Relaxed structures: P63/mmc Ti3Al(0001) on Fm-3m Cu(111)

3 cells of Ti3Al(0001) on 16 of Cu(111), with [01-10] along [10-1]; the film is strained by +1.5% and +1.5% in the plane and −0.7% along its normal. The learned potential PET-MAD placed the film on the substrate, for up to three pairs of terminations. DFT then relaxed up to 6 Å on each side of the interface, with the rest of the substrate held and the rest of the film rigid, and the same atoms of each slab alone.

The interface (15 Al, 96 Cu and 45 Ti atoms), relaxed in r2SCAN+rVV10:
156
Lattice="10.0957 0 0 -5.0479 8.7432 0 0 0 35.84" pbc="T T F"
Cu 1.262 0.724 7.125
Cu 3.787 0.724 7.125
Cu 6.31 0.724 7.125
Cu 8.834 0.724 7.125
Cu 0.001 2.909 7.125
Cu 2.524 2.909 7.125
Cu 5.048 2.909 7.125
Cu 7.572 2.909 7.125
Cu -1.261 5.095 7.125
Cu 1.262 5.095 7.125
Cu 3.786 5.095 7.125
Cu 6.31 5.095 7.125
Cu -2.523 7.281 7.125
Cu 0.001 7.281 7.125
Cu 2.525 7.281 7.125
Cu 5.048 7.281 7.125
Cu 0 1.452 9.153
Cu 2.524 1.452 9.153
Cu 5.048 1.452 9.153
Cu 7.572 1.452 9.153
Cu -1.262 3.638 9.153
Cu 1.262 3.638 9.153
Cu 3.786 3.638 9.153
Cu 6.31 3.638 9.153
Cu -2.524 5.824 9.153
Cu 0 5.824 9.153
Cu 2.524 5.824 9.153
Cu 5.048 5.824 9.153
Cu -3.786 8.009 9.153
Cu -1.262 8.009 9.153
Cu 1.262 8.009 9.153
Cu 3.786 8.009 9.153
Cu 0.005 0.002 11.186
Cu 2.529 0.002 11.186
Cu 5.053 0.002 11.186
Cu 7.577 0.002 11.186
Cu -1.257 2.188 11.186
Cu 1.267 2.188 11.186
Cu 3.791 2.188 11.186
Cu 6.315 2.188 11.186
Cu -2.519 4.374 11.186
Cu 0.005 4.374 11.186
Cu 2.529 4.374 11.186
Cu 5.053 4.374 11.186
Cu -3.781 6.559 11.186
Cu -1.257 6.559 11.186
Cu 1.267 6.559 11.186
Cu 3.791 6.559 11.186
Cu 1.28 0.72 13.238
Cu 3.797 0.727 13.242
Cu 6.327 0.721 13.229
Cu 8.848 0.726 13.243
Cu 0.01 2.909 13.221
Cu 2.533 2.911 13.229
Cu 5.058 2.907 13.226
Cu 7.581 2.911 13.236
Cu -1.247 5.098 13.24
Cu 1.279 5.1 13.238
Cu 3.805 5.093 13.228
Cu 6.327 5.097 13.239
Cu -2.509 7.28 13.237
Cu 0.007 7.281 13.239
Cu 2.531 7.281 13.235
Cu 5.056 7.283 13.228
Cu 0.037 1.448 15.282
Cu 5.08 1.433 15.289
Cu 2.538 1.476 15.301
Cu 7.584 1.466 15.296
Cu -1.24 3.634 15.282
Cu 1.248 3.631 15.277
Cu 3.803 3.631 15.273
Cu 6.293 3.622 15.279
Cu -2.5 5.811 15.302
Cu 0.025 5.829 15.307
Cu 2.57 5.812 15.284
Cu 5.072 5.838 15.292
Cu -3.773 7.995 15.283
Cu -1.267 8.011 15.299
Cu 1.268 8.008 15.291
Cu 3.774 7.995 15.286
Cu -1.147 2.18 17.339
Cu 3.904 2.189 17.344
Cu 2.498 4.276 17.294
Cu 7.527 4.255 17.298
Cu 1.413 6.548 17.338
Cu 5.008 8.661 17.296
Cu 2.477 0.092 17.352
Cu 7.545 0.07 17.365
Cu 6.323 2.152 17.439
Cu -0.026 4.437 17.404
Cu 5.019 4.439 17.358
Cu -1.238 6.537 17.387
Cu -3.666 6.562 17.396
Cu -0.033 8.645 17.369
Cu 1.27 2.19 17.456
Cu 3.837 6.544 17.453
Ti 0.403 0.616 19.617
Al 5.499 0.646 19.588
Ti 7.98 2.025 19.632
Ti 2.921 2.08 19.631
Al 0.426 3.477 19.582
Ti 5.444 3.484 19.639
Ti -2.064 5.033 19.592
Ti 2.975 4.956 19.618
Ti 0.353 6.428 19.598
Al 5.422 6.405 19.583
Ti -2.086 7.829 19.6
Ti 2.967 7.878 19.638
Ti 3.811 0.599 21.819
Ti 6.293 2.025 21.85
Ti 1.237 2.075 21.846
Ti -1.241 3.518 21.822
Ti 1.245 4.941 21.816
Ti 6.302 4.996 21.822
Ti 3.811 6.413 21.847
Ti -3.813 7.857 21.818
Ti 1.243 7.91 21.822
Al 8.833 0.595 21.865
Al 3.779 3.511 21.867
Al -1.266 6.427 21.862
Ti 0.385 0.6 24.136
Al 5.462 0.596 24.136
Ti 8.002 2.024 24.136
Ti 2.96 2.08 24.136
Al 0.414 3.51 24.136
Ti 5.433 3.514 24.136
Ti 2.954 4.938 24.136
Ti -2.088 4.994 24.136
Ti 0.385 6.429 24.136
Al 5.462 6.424 24.136
Ti -2.094 7.853 24.136
Ti 2.96 7.909 24.136
Al 8.828 0.595 26.399
Al 3.78 3.509 26.399
Al -1.268 6.424 26.399
Ti 3.806 0.593 26.459
Ti 6.291 2.031 26.462
Ti 1.244 2.076 26.462
Ti -1.242 3.507 26.459
Ti 1.243 4.945 26.462
Ti 6.292 4.99 26.462
Ti 3.806 6.421 26.459
Ti -3.805 7.86 26.462
Ti 1.244 7.905 26.462
Ti 0.3 0.592 28.665
Ti 8.042 1.954 28.66
Ti 2.993 2.14 28.66
Ti 5.348 3.506 28.665
Ti 2.994 4.869 28.66
Ti -2.055 5.055 28.66
Ti 0.3 6.421 28.665
Ti -2.054 7.783 28.66
Ti 2.993 7.969 28.66
Al 5.46 0.592 28.769
Al 0.412 3.506 28.769
Al 5.459 6.42 28.769

The strained slab of P63/mmc Ti3Al(0001) alone (15 Al and 45 Ti atoms), relaxed in r2SCAN+rVV10:
60
Lattice="10.0957 0 0 -5.0479 8.7432 0 0 0 22.4" pbc="T T F"
Al 5.449 0.585 6.575
Al 0.401 3.499 6.575
Al 5.449 6.414 6.575
Ti 0.315 0.588 6.702
Ti 8.019 1.971 6.704
Ti 2.971 2.12 6.697
Ti 5.363 3.502 6.702
Ti 2.971 4.885 6.704
Ti -2.077 5.034 6.697
Ti 0.315 6.417 6.702
Ti -2.077 7.8 6.704
Ti 2.971 7.949 6.697
Ti 3.788 0.578 8.865
Al 8.814 0.583 8.947
Ti 6.276 2.017 8.874
Ti 1.228 2.058 8.864
Ti -1.26 3.492 8.865
Al 3.766 3.497 8.947
Ti 1.228 4.931 8.874
Ti 6.276 4.972 8.864
Al -1.282 6.412 8.947
Ti 3.788 6.407 8.865
Ti -3.82 7.846 8.874
Ti 1.228 7.887 8.864
Ti 0.37 0.587 11.199
Al 5.446 0.583 11.199
Ti 7.986 2.011 11.199
Ti 2.945 2.067 11.198
Al 0.399 3.497 11.199
Ti 5.418 3.502 11.199
Ti 2.938 4.925 11.199
Ti -2.103 4.981 11.198
Ti 0.37 6.416 11.199
Al 5.446 6.412 11.199
Ti -2.109 7.84 11.199
Ti 2.945 7.896 11.198
Ti 3.79 0.58 13.522
Al 8.813 0.582 13.462
Ti 6.276 2.018 13.525
Ti 1.229 2.063 13.525
Ti -1.258 3.494 13.522
Al 3.765 3.496 13.462
Ti 1.228 4.933 13.525
Ti 6.277 4.978 13.525
Al -1.283 6.411 13.462
Ti 3.79 6.409 13.522
Ti -3.82 7.847 13.525
Ti 1.229 7.892 13.525
Ti 0.285 0.579 15.728
Ti 8.027 1.942 15.723
Ti 2.977 2.128 15.723
Ti 5.333 3.494 15.728
Ti 2.979 4.856 15.723
Ti -2.071 5.042 15.723
Ti 0.285 6.408 15.728
Ti -2.069 7.77 15.723
Ti 2.977 7.957 15.723
Al 5.444 0.579 15.832
Al 0.396 3.494 15.832
Al 5.444 6.408 15.832
